Relaxed structures: Lu2SnO

A uniaxial stress strained Lu2SnO along [110]. Positive strain is tensile. Indices refer to the conventional cell of the ordered crystal (P4/nmm). The atoms and the rest of the lattice relaxed, so that the only stress is the imposed one.

Lu2SnO (P4/nmm), relaxed in r2SCAN (VASP):
{"group": "P4/nmm", "origin": 2, "cell": {"a": 4.398, "c": 8.542}, "sites": [["Lu", "2a", 0.25, 0.75, 0], ["Lu", "2c", 0.25, 0.25, 0.6668], ["O", "2c", 0.25, 0.25, 0.9289], ["Sn", "2c", 0.25, 0.25, 0.3001]]}

Lu2SnO (P4/nmm), +1.5% uniaxial strain along [110], relaxed in r2SCAN (VASP):
{"group": "Cmme", "cell": {"a": 6.205, "b": 6.313, "c": 8.525}, "sites": [["Lu", "4a", 0.25, 0, 0], ["Lu", "4g", 0, 0.25, 0.3328], ["O", "4g", 0, 0.25, 0.0706], ["Sn", "4g", 0, 0.25, 0.6999]]}

Lu2SnO (P4/nmm), +1.5% uniaxial strain along [110], relaxed in PBEsol (VASP):
{"group": "Cmme", "cell": {"a": 6.15, "b": 6.255, "c": 8.435}, "sites": [["Lu", "4a", 0.25, 0, 0], ["Lu", "4g", 0, 0.25, 0.3332], ["O", "4g", 0, 0.25, 0.0705], ["Sn", "4g", 0, 0.25, 0.7002]]}

Lu2SnO (P4/nmm), +3% uniaxial strain along [110], relaxed in r2SCAN (VASP):
{"group": "Cmme", "cell": {"a": 6.191, "b": 6.406, "c": 8.507}, "sites": [["Lu", "4a", 0.25, 0, 0], ["Lu", "4g", 0, 0.25, 0.3324], ["O", "4g", 0, 0.25, 0.0701], ["Sn", "4g", 0, 0.25, 0.6999]]}

Lu2SnO (P4/nmm), +3% uniaxial strain along [110], relaxed in PBEsol (VASP):
{"group": "Cmme", "cell": {"a": 6.139, "b": 6.347, "c": 8.415}, "sites": [["Lu", "4a", 0.25, 0, 0], ["Lu", "4g", 0, 0.25, 0.3324], ["O", "4g", 0, 0.25, 0.0697], ["Sn", "4g", 0, 0.25, 0.7002]]}

Lu2SnO (P4/nmm), +4.5% uniaxial strain along [110], relaxed in r2SCAN (VASP):
{"group": "Cmme", "cell": {"a": 6.179, "b": 6.499, "c": 8.49}, "sites": [["Lu", "4a", 0.25, 0, 0], ["Lu", "4g", 0, 0.25, 0.3321], ["O", "4g", 0, 0.25, 0.0698], ["Sn", "4g", 0, 0.25, 0.7]]}

Lu2SnO (P4/nmm), +4.5% uniaxial strain along [110], relaxed in PBEsol (VASP):
{"group": "Cmme", "cell": {"a": 6.128, "b": 6.44, "c": 8.396}, "sites": [["Lu", "4a", 0.25, 0, 0], ["Lu", "4g", 0, 0.25, 0.3317], ["O", "4g", 0, 0.25, 0.0689], ["Sn", "4g", 0, 0.25, 0.7002]]}

Lu2SnO (P4/nmm), +4.5% uniaxial strain along [110], other dimensions held, relaxed in r2SCAN (VASP):
{"group": "Cmme", "cell": {"a": 6.22, "b": 6.499, "c": 8.542}, "sites": [["Lu", "4a", 0.25, 0, 0], ["Lu", "4g", 0, 0.25, 0.331], ["O", "4g", 0, 0.25, 0.0695], ["Sn", "4g", 0, 0.25, 0.7]]}

Lu2SnO (P4/nmm), +4.5% uniaxial strain along [110], other dimensions held, relaxed in PBEsol (VASP):
{"group": "Cmme", "cell": {"a": 6.163, "b": 6.44, "c": 8.456}, "sites": [["Lu", "4a", 0.25, 0, 0], ["Lu", "4g", 0, 0.25, 0.3306], ["O", "4g", 0, 0.25, 0.0687], ["Sn", "4g", 0, 0.25, 0.7001]]}
